Relaxed structures from a DFT study of randomly placed Si atoms on Ti sites in TiSi2 (Fddd); 2.9 per 100 lattice sites, or 9% of the Ti sites

They can include metastable forms, forms that only their symmetry keeps from distorting, and reference structures, such as a clean host or a free molecule. Many lattices were held, and may come from another functional. Learned potentials proposed many of the starting structures, and made any amorphous part.

A periodic cell (146 Si and 64 Ti atoms), relaxed in PBEsol with the lattice free:
210
Lattice="-4.7257 -12.2654 4.2919 4.7641 4.0626 12.8436 -11.8669 8.1816 4.2468" pbc="T T T"
Si -1.125 -0.656 2.142
Si -3.573 0.815 2.15
Si -1.099 -3.409 2.166
Si -4.669 -2.699 4.212
Si -9.493 2.769 4.245
Si -4.816 -10.87 4.274
Ti -4.721 -8.183 4.299
Si -2.357 -6.864 4.28
Si -4.734 -5.373 4.295
Ti -2.361 -4.093 4.284
Ti -7.09 -4.038 4.304
Si -2.411 -1.376 4.264
Si -7.095 -1.34 4.263
Ti -4.748 0.004 4.292
Ti -0.005 -0.035 4.298
Si -7.13 1.333 4.254
Si -2.373 1.291 4.285
Si -4.743 2.761 4.27
Ti -7.125 4.086 4.266
Si -9.477 5.306 4.257
Si -10.767 -1.745 6.134
Ti -5.915 -10.236 6.443
Si -8.294 -8.884 6.426
Si -3.542 -8.888 6.431
Si -5.917 -7.47 6.419
Si -10.656 -7.439 6.426
Ti -8.269 -6.137 6.425
Ti -3.537 -6.125 6.415
Si -5.905 -4.898 6.45
Si -10.628 -4.832 6.436
Si -1.164 -4.833 6.416
Ti -1.202 -2.072 6.434
Si -5.835 -2.038 6.445
Si -3.473 -0.687 6.413
Si -13.151 -0.626 6.38
Si -8.315 -0.647 6.37
Si -1.182 0.688 6.431
Si -5.95 0.829 6.404
Si -10.685 0.899 6.37
Ti -8.31 2.039 6.387
Ti -3.57 2.014 6.407
Ti 1.196 2.022 6.423
Ti -13.057 2.085 6.377
Si -1.193 3.347 6.407
Si -10.669 3.417 6.395
Si -5.932 3.374 6.402
Si -8.293 4.797 6.408
Si -3.545 4.775 6.412
Ti -5.923 6.134 6.407
Ti -10.671 6.171 6.376
Si -8.306 -3.446 6.457
Si -3.48 -3.448 6.465
Si -8.24 7.418 6.472
Ti -2.339 -8.226 8.543
Si -4.717 -6.875 8.547
Si -11.749 -5.469 8.546
Si -11.727 -2.709 8.458
Si -9.499 -1.43 8.505
Si -14.214 -1.257 8.548
Ti -7.111 -0.073 8.5
Ti -11.861 -0.011 8.472
Si -9.488 1.269 8.512
Si -4.739 1.28 8.545
Si 0.006 1.31 8.543
Si -7.112 2.73 8.531
Si -2.37 2.733 8.536
Si 2.387 2.73 8.549
Si -11.848 2.751 8.531
Ti -9.475 4.07 8.542
Ti -4.74 4.067 8.545
Ti 0.01 4.063 8.54
Si -2.366 5.394 8.548
Si -4.72 -9.539 8.576
Ti -7.095 -8.198 8.564
Si -9.46 -6.868 8.562
Si -2.282 -5.488 8.584
Si -7.093 -5.441 8.577
Ti -4.684 -4.152 8.603
Ti -9.438 -4.119 8.607
Si -7.06 -2.813 8.619
Si -2.342 -2.807 8.594
Si -4.697 -1.358 8.604
Si 0.012 -1.346 8.557
Ti -2.372 -0.021 8.565
Si -11.835 5.426 8.552
Si -7.107 5.406 8.555
Si -9.48 6.836 8.551
Si -14.211 -4.145 8.815
Si -10.708 -0.767 10.6
Si -8.257 0.743 10.606
Si -3.609 -7.555 10.673
Ti -5.879 -6.15 10.703
Si -8.258 -4.808 10.725
Si -3.582 -4.779 10.745
Si -10.658 -3.362 10.717
Si -5.897 -3.388 10.736
Si -1.152 -3.279 10.707
Ti -13.026 -2.063 10.673
Ti -3.523 -2.072 10.731
Ti -8.295 -2.04 10.732
Ti 1.202 -2.038 10.704
Si -5.915 -0.746 10.689
Si -1.168 -0.724 10.708
Si -13.015 0.717 10.656
Si -3.549 0.688 10.696
Si 1.196 0.715 10.674
Ti -10.662 2.001 10.66
Ti -5.932 2.012 10.672
Ti -1.174 2.026 10.668
Si -8.288 3.352 10.669
Si -3.545 3.359 10.677
Si 1.202 3.356 10.69
Si -10.661 4.77 10.669
Si -5.915 4.782 10.684
Si -1.171 4.793 10.681
Ti -8.291 6.129 10.686
Ti -3.539 6.108 10.693
Si -5.909 7.446 10.702
Si -10.677 7.458 10.682
Si -8.29 8.886 10.685
Si -15.446 -3.314 10.755
Si -1.212 -6.117 11.024
Si -9.419 -0.153 12.582
Si -14.201 -2.801 12.836
Si 0.025 -2.764 12.84
Si -11.912 -1.396 12.826
Si -7.018 -1.411 12.848
Ti -4.736 -0.022 12.839
Ti 0.039 0.007 12.842
Si -2.364 1.325 12.798
Si 2.436 1.253 12.764
Si -7.015 1.368 12.838
Si -4.726 2.742 12.81
Si -9.48 2.812 12.786
Si -0.035 2.798 12.76
Ti -11.836 4.08 12.808
Ti -7.105 4.073 12.809
Ti -2.353 4.068 12.82
Si -9.482 5.401 12.812
Si -4.732 5.411 12.819
Si 0.012 5.404 12.844
Si -7.097 6.835 12.82
Si -2.361 6.841 12.833
Ti -9.478 8.153 12.806
Ti -4.727 8.186 12.834
Si -7.095 9.508 12.814
Si -2.415 -6.944 12.943
Si -9.457 -5.453 12.853
Si -4.725 -5.445 12.876
Si 0.066 -5.38 12.926
Ti -11.825 -4.11 12.854
Ti -7.092 -4.11 12.87
Ti -2.324 -4.119 12.852
Si -9.456 -2.912 12.855
Si -4.711 -2.78 12.872
Si -2.342 -1.346 12.857
Si -11.95 1.401 12.897
Ti 2.384 4.054 12.863
Si 1.148 1.948 14.721
Si -10.553 0.627 14.84
Si -1.249 0.654 14.941
Ti -8.306 2.047 14.927
Si -10.603 3.396 14.92
Si -5.9 3.364 14.93
Si -8.302 4.805 14.933
Si -8.285 7.467 14.947
Ti -8.269 10.252 14.932
Si -1.155 -7.472 14.998
Ti -3.537 -6.136 15.018
Si -5.904 -4.809 15.002
Si -1.167 -4.815 15.018
Si -8.27 -3.364 14.993
Si -3.522 -3.384 14.994
Si 1.201 -3.375 14.99
Ti -10.655 -2.054 14.957
Ti -5.906 -2.033 15.007
Ti -1.15 -2.044 14.994
Si -13.032 -0.806 14.951
Si 1.21 -0.84 14.976
Si -8.309 -0.683 14.976
Si -3.534 -0.721 14.993
Si -5.914 0.704 14.98
Ti -3.517 2.04 14.955
Si -1.243 3.42 14.983
Si -3.547 4.784 14.964
Ti -5.921 6.113 14.956
Ti -1.169 6.111 14.978
Si -3.543 7.447 14.959
Si -5.915 8.919 14.958
Si -7.183 2.811 16.994
Si -2.341 -5.434 17.146
Ti -4.708 -4.098 17.126
Si -7.088 -2.759 17.13
Si -2.326 -2.777 17.128
Si -9.458 -1.32 17.109
Si -4.708 -1.338 17.142
Ti -11.854 0.015 17.066
Si -9.473 1.289 17.095
Si -4.701 1.299 17.072
Ti -9.495 4.053 17.07
Ti -4.755 4.059 17.106
Si -7.126 5.425 17.077
Si -9.471 6.842 17.074
Ti -7.101 8.181 17.09
Si -7.156 10.875 17.089
Ti -7.082 0.016 17.154
Si -10.608 -0.67 19.243
Ti -8.259 -2.046 19.271
Ti -10.645 2.047 19.256
Si -8.387 0.627 19.358

A periodic cell (146 Si and 64 Ti atoms), relaxed in PBEsol with the lattice free:
210
Lattice="-11.8603 -4.083 0.0045 2.4076 -12.3608 8.6079 -2.3692 8.1442 12.7601" pbc="T T T"
Si -1.054 -3.304 1.995
Ti -10.589 -6.097 2.106
Si -8.236 -4.786 2.111
Si -5.912 -3.379 2.118
Si -10.647 -3.346 2.107
Ti -8.294 -2.026 2.126
Ti -3.519 -2.036 2.118
Si -5.926 -0.693 2.134
Si -1.14 -0.673 2.089
Si -2.346 -3.683 4.002
Si -9.328 -7.783 4.247
Si -4.82 -2.654 4.225
Si 0.099 -2.704 4.178
Si -2.364 -1.114 4.21
Si -2.372 1.4 4.246
Si -2.323 -6.871 4.346
Si -6.954 -6.754 4.34
Si -9.45 -5.222 4.257
Ti -11.833 -4.083 4.254
Ti -7.07 -4.079 4.285
Si -9.482 -2.702 4.278
Si -11.872 -1.305 4.283
Si -7.117 -1.315 4.267
Ti -4.738 0.023 4.264
Ti -4.726 -8.191 4.358
Si 0.072 -5.536 4.358
Si -4.7 -5.424 4.358
Ti -1.202 -2.145 6.249
Si -3.564 -3.508 6.334
Si -8.391 -8.955 6.432
Si -10.75 -7.63 6.428
Si -1.21 -7.56 6.448
Ti -8.347 -6.208 6.399
Si -10.69 -4.855 6.398
Si -1.284 -4.831 6.411
Si -8.312 -3.408 6.418
Ti -5.927 -2.098 6.389
Ti -10.681 -2.04 6.444
Si -3.563 -0.778 6.377
Si -8.307 -0.721 6.386
Si -10.778 0.74 6.394
Si -5.942 0.682 6.402
Si -1.182 0.73 6.366
Ti -3.564 2.04 6.382
Si -1.195 3.472 6.421
Si -8.322 -11.603 6.485
Ti -10.738 -10.302 6.547
Ti -5.954 -10.262 6.492
Si -3.558 -8.996 6.477
Si 1.17 -8.978 6.456
Si -5.944 -7.543 6.49
Ti -3.578 -6.233 6.491
Si -5.958 -4.856 6.452
Si -11.861 -5.582 8.492
Ti -9.46 -4.206 8.536
Si -11.816 -3.058 8.52
Si -2.397 -2.793 8.456
Si -9.291 -1.548 8.519
Si -4.72 -1.404 8.516
Ti -2.34 -0.058 8.495
Ti -7.135 -0.033 8.539
Si -4.731 1.276 8.515
Si -7.134 2.682 8.524
Si -2.428 2.659 8.506
Ti -4.743 4.056 8.489
Si -9.456 -15.108 8.59
Si -7.092 -13.694 8.614
Si -2.336 -13.697 8.607
Ti -9.478 -12.373 8.602
Ti -4.724 -12.363 8.624
Ti 0.031 -12.377 8.593
Si -7.098 -11.032 8.62
Si -2.358 -11.031 8.608
Si -9.386 -9.674 8.601
Si 0.001 -9.679 8.596
Si -4.741 -9.607 8.62
Ti -7.145 -8.277 8.587
Ti -2.371 -8.273 8.602
Si -0.002 -7.192 8.613
Si -9.443 -6.893 8.581
Si -4.763 -6.938 8.608
Si -2.473 -5.582 8.626
Si -7.118 -5.528 8.57
Si -0.018 -4.72 8.616
Ti -4.702 -4.164 8.551
Si -7.052 -2.864 8.551
Si -11.586 -0.491 8.577
Si -9.534 1.233 8.621
Si -12.973 0.723 10.488
Ti -3.5 -2.111 10.638
Si -5.879 -0.781 10.65
Si -1.136 -0.751 10.635
Si -3.504 0.671 10.63
Ti -1.084 2.051 10.592
Si -10.893 2.436 10.581
Si -8.213 3.388 10.647
Si -3.51 3.376 10.612
Si -5.925 4.77 10.617
Ti -3.515 6.102 10.586
Si -8.274 -13.059 10.746
Si -1.153 -11.642 10.717
Ti -8.288 -10.294 10.732
Ti -3.541 -10.311 10.741
Ti 1.229 -10.312 10.721
Si -10.628 -8.968 10.744
Si -5.921 -8.97 10.737
Si -1.169 -8.981 10.734
Si -3.559 -7.562 10.731
Si 1.221 -7.561 10.735
Si -8.29 -7.536 10.731
Ti -10.652 -6.185 10.697
Ti -5.919 -6.197 10.727
Ti -1.155 -6.221 10.688
Si -8.262 -4.867 10.716
Si -3.55 -4.846 10.717
Si -10.613 -3.448 10.674
Si -5.882 -3.418 10.7
Si -1.132 -3.411 10.653
Ti -8.218 -2.13 10.713
Si -10.496 -0.892 10.742
Si -8.206 0.589 10.738
Ti -5.904 1.997 10.655
Si -5.908 -11.636 10.751
Si -11.724 1.229 12.738
Si -9.427 2.614 12.742
Ti -11.834 4.022 12.722
Ti -2.242 4.085 12.676
Si -4.726 5.393 12.713
Si -2.337 6.782 12.74
Si -9.467 -11.016 12.839
Ti 0.016 -8.244 12.85
Si -2.365 -6.897 12.828
Si -9.467 -5.511 12.837
Si -4.725 -5.475 12.841
Si -0.005 -5.47 12.818
Ti -11.821 -4.146 12.804
Ti -2.354 -4.126 12.817
Si -9.448 -2.814 12.831
Si 0.016 -2.834 12.824
Si -4.715 -2.733 12.827
Si -11.798 -1.356 12.797
Si -2.317 -1.368 12.774
Ti -4.659 0.009 12.764
Si -7.022 1.283 12.828
Si -2.295 1.329 12.765
Si -4.658 2.75 12.762
Ti -7.075 4.051 12.772
Si -9.479 5.359 12.774
Ti -7.102 -12.348 12.882
Si -4.728 -11.015 12.884
Si -7.105 -9.609 12.876
Si -2.361 -9.586 12.868
Ti -9.473 -8.258 12.865
Ti -4.739 -8.261 12.866
Si -7.09 -6.926 12.863
Ti -7.071 -4.139 12.875
Si -6.962 -1.365 12.856
Ti -9.366 -0.114 12.869
Ti -10.698 -10.276 14.92
Si -1.21 -7.572 14.945
Si -12.975 -0.709 14.901
Si -3.505 -0.71 14.892
Si -1.159 0.664 14.94
Si -10.565 0.764 14.905
Ti -8.219 2.031 14.948
Si -5.889 3.285 14.891
Ti -5.973 -10.381 15.044
Si -8.308 -9.002 14.987
Si -3.567 -9.003 14.991
Si -5.949 -7.636 15.019
Si -10.684 -7.537 14.961
Ti -8.304 -6.222 14.982
Ti -3.575 -6.24 14.97
Si -5.934 -5.102 14.979
Si -10.684 -4.868 14.963
Si -1.196 -4.892 14.951
Si -8.393 -3.544 14.97
Si -3.471 -3.529 14.971
Ti -10.625 -2.081 14.97
Ti -1.208 -2.113 14.951
Si -8.28 -0.712 15.011
Si -5.84 0.704 14.961
Ti -3.485 2.066 14.952
Si -5.927 -2.556 15.092
Si -9.594 -9.515 17.036
Si -0.019 -6.9 17.018
Si -4.736 -6.967 17.115
Si -9.51 -6.943 17.097
Si -7.129 -5.55 17.128
Si -11.865 -5.478 17.087
Si -2.365 -5.542 17.091
Ti -9.5 -4.165 17.116
Ti -4.762 -4.188 17.082
Ti -0.016 -4.164 17.08
Si -11.889 -2.861 17.114
Si -2.376 -2.84 17.091
Si -9.433 -1.456 17.114
Si -4.752 -1.357 17.085
Ti -2.381 -0.109 17.069
Ti -7.156 -8.36 17.175
Si -7.16 -2.872 17.171
Si -10.793 -8.841 19.244
Si -8.304 -7.372 19.242
Ti -5.915 -6.253 19.243
Ti -10.674 -6.194 19.226
Si -3.545 -4.912 19.214
Si -8.296 -4.849 19.246
Si -1.206 -3.464 19.218
Ti -3.572 -2.173 19.21
Si -5.92 -3.478 19.251

A periodic cell (146 Si and 64 Ti atoms), relaxed in PBEsol with the lattice free:
210
Lattice="-11.8404 0.0302 -4.2498 -2.3519 -12.2731 8.5422 -2.4251 8.2217 12.8507" pbc="T T T"
Ti -10.67 -2.038 -2.118
Si -8.288 -0.714 -2.114
Si -10.657 0.742 -2.118
Si -11.811 -5.401 0.046
Ti -9.491 -4.082 0.014
Si -11.843 -2.74 0.033
Si -7.122 -2.716 0.016
Si -9.483 -1.312 0.018
Si -4.754 -1.284 0.013
Ti -11.838 0.037 0.025
Ti -7.122 0.049 0.018
Ti -2.371 0.038 0.005
Si -9.479 1.236 0.03
Si -13.026 -7.437 2.116
Ti -10.647 -6.129 2.15
Si -13.017 -4.783 2.149
Si -8.297 -4.77 2.143
Si -5.95 -3.317 2.149
Si -1.211 -3.189 2.144
Ti -3.564 -2.002 2.14
Si -1.188 -0.666 2.136
Si -10.662 -3.351 2.16
Ti -13.029 -2.018 2.15
Ti -8.304 -2.016 2.154
Si -10.661 -0.678 2.166
Si -5.939 -0.676 2.154
Si -13.024 0.737 2.162
Si -3.564 0.73 2.151
Si -8.29 0.754 2.176
Ti -10.64 2.09 2.159
Ti -5.925 2.102 2.181
Si -13.031 3.405 2.205
Si -9.559 -8.001 4.066
Si -11.886 -9.534 4.296
Si -11.905 -6.779 4.265
Si -7.055 -6.764 4.3
Si -4.757 -5.391 4.296
Si -9.483 -5.269 4.293
Ti -11.834 -4.071 4.309
Ti -7.128 -4.057 4.286
Ti -2.368 -4.086 4.256
Si -9.487 -2.717 4.297
Si -4.747 -2.712 4.276
Si -11.847 -1.303 4.288
Si -7.125 -1.286 4.291
Si -2.375 -1.319 4.276
Ti -4.752 0.033 4.29
Ti -9.492 0.051 4.301
Si -2.384 1.343 4.288
Si -11.856 1.379 4.299
Si -7.122 1.381 4.317
Si -9.496 2.818 4.336
Si -4.756 2.816 4.325
Ti -11.871 4.137 4.348
Si -8.266 -11.524 6.428
Ti -10.638 -10.237 6.438
Ti -5.91 -10.188 6.426
Si -3.533 -8.889 6.423
Si -8.32 -8.839 6.409
Si -10.642 -7.534 6.425
Si -5.932 -7.434 6.438
Ti -13.022 -6.118 6.438
Ti -8.31 -6.128 6.433
Ti -3.538 -6.118 6.387
Si -10.648 -4.815 6.444
Si -5.933 -4.788 6.42
Si -3.564 -3.366 6.404
Si -13.019 -3.335 6.433
Si -8.312 -3.338 6.438
Ti -10.665 -2.006 6.434
Ti -5.94 -2.036 6.407
Si -13.03 -0.67 6.392
Si -8.304 -0.68 6.434
Si -3.565 -0.706 6.401
Si -5.937 0.737 6.429
Si -10.679 0.754 6.437
Ti -3.564 2.054 6.42
Si -12.948 -8.867 6.462
Ti -13.081 2.062 6.451
Ti -8.311 2.078 6.458
Si -10.691 3.423 6.469
Si -5.941 3.418 6.469
Si -13.076 4.849 6.49
Si -8.315 4.838 6.48
Ti -10.702 6.175 6.473
Si -2.345 -10.929 8.542
Si -4.638 -6.905 8.474
Si -2.354 -5.423 8.528
Si -7.135 -5.334 8.542
Si -2.369 -2.75 8.525
Si -14.171 -1.39 8.484
Si -4.754 -1.294 8.517
Ti -2.385 0.009 8.528
Si -7.096 -10.898 8.565
Si -14.273 -9.558 8.602
Si -9.377 -9.524 8.556
Si -4.719 -9.492 8.561
Ti -2.318 -8.183 8.558
Ti -7.1 -8.138 8.598
Si -14.262 -6.786 8.582
Si -9.401 -6.779 8.619
Si -11.819 -5.29 8.59
Ti -14.19 -4.132 8.567
Ti -9.464 -4.073 8.605
Ti -4.752 -4.081 8.571
Si -11.84 -2.729 8.579
Si -7.119 -2.705 8.568
Si -9.49 -1.289 8.574
Ti -11.912 0.051 8.562
Ti -7.128 0.061 8.567
Si -14.259 1.396 8.599
Si -9.52 1.39 8.578
Si -4.761 1.358 8.565
Si -11.904 2.794 8.566
Si -7.141 2.8 8.598
Si -2.405 2.76 8.569
Ti -14.307 4.132 8.638
Ti -9.519 4.14 8.601
Ti -4.771 4.116 8.607
Si -2.408 5.433 8.596
Si -11.897 5.491 8.604
Si -7.148 5.471 8.597
Si -14.268 6.933 8.598
Si -9.522 6.904 8.602
Si -11.841 -8.171 8.762
Si -5.809 -6.213 10.432
Ti -3.564 -2.07 10.637
Ti -3.532 -10.219 10.691
Si -5.9 -9.004 10.725
Si -3.443 -7.566 10.703
Si -8.322 -7.466 10.744
Si -13.002 -4.805 10.736
Si -3.479 -4.756 10.656
Si -10.67 -3.328 10.732
Si -5.948 -3.208 10.719
Ti -13.113 -1.994 10.683
Ti -8.274 -1.957 10.742
Si -10.7 -0.661 10.689
Si -5.913 -0.713 10.664
Si -13.049 0.687 10.702
Si -8.352 0.74 10.675
Si -3.556 0.69 10.658
Ti -10.738 2.097 10.703
Ti -5.949 2.059 10.739
Si -8.336 3.432 10.723
Si -3.592 3.367 10.71
Si -13.002 3.485 10.711
Si -10.71 4.859 10.73
Si -5.968 4.852 10.718
Ti -8.339 6.181 10.734
Ti -3.601 6.176 10.721
Si -5.972 7.527 10.732
Si -10.607 -8.889 10.79
Si -13.027 -7.398 10.798
Ti -10.632 -6.09 10.752
Si -8.334 -4.676 10.805
Ti -4.703 -8.181 12.843
Si -7.049 -6.734 12.842
Si -4.789 -5.471 12.812
Si -4.641 -2.928 12.77
Si -11.889 -1.276 12.818
Ti -14.34 0.017 12.762
Ti -9.498 0.034 12.838
Si -4.95 0.29 12.777
Si -11.919 1.373 12.84
Si -7.325 1.512 12.796
Si -9.57 2.838 12.847
Si -4.84 2.954 12.844
Ti -9.454 -8.106 12.891
Si -11.837 -6.812 12.898
Si -14.224 -5.386 12.876
Si -9.485 -5.37 12.902
Ti -11.865 -4.035 12.87
Ti -7.066 -3.979 12.944
Si -14.244 -2.701 12.861
Si -9.492 -2.682 12.859
Si -7.116 -1.265 12.926
Ti -7.175 4.174 12.863
Si -4.811 5.509 12.852
Si -3.739 -0.822 14.82
Si -5.763 -2.491 14.941
Si -13.12 -0.689 14.901
Si -10.682 0.822 14.93
Si -6.065 0.762 14.947
Si -5.938 -7.509 14.991
Ti -3.542 -6.186 14.98
Ti -8.287 -6.093 15.012
Si -5.895 -5.014 15.008
Si -10.695 -4.757 15.015
Si -15.43 -4.749 14.998
Si -3.426 -3.529 14.994
Si -8.401 -3.376 14.999
Si -13.063 -3.323 14.998
Ti -15.438 -1.967 14.985
Ti -10.711 -1.972 14.992
Si -8.376 -0.575 15.022
Ti -8.357 2.127 14.991
Si -6.108 3.516 15.027
Si -3.68 2.43 15.083
Ti -4.764 -4.052 17.097
Ti -14.239 -4.017 17.144
Ti -9.505 -4.022 17.147
Si -11.878 -2.799 17.14
Si -7.151 -2.635 17.106
Si -9.476 -1.313 17.141
Si -4.855 -1.266 17.117
Ti -7.173 0.11 17.146
Si -4.805 1.35 17.105
Si -7.132 -5.361 17.156
Si -5.961 -3.315 19.244
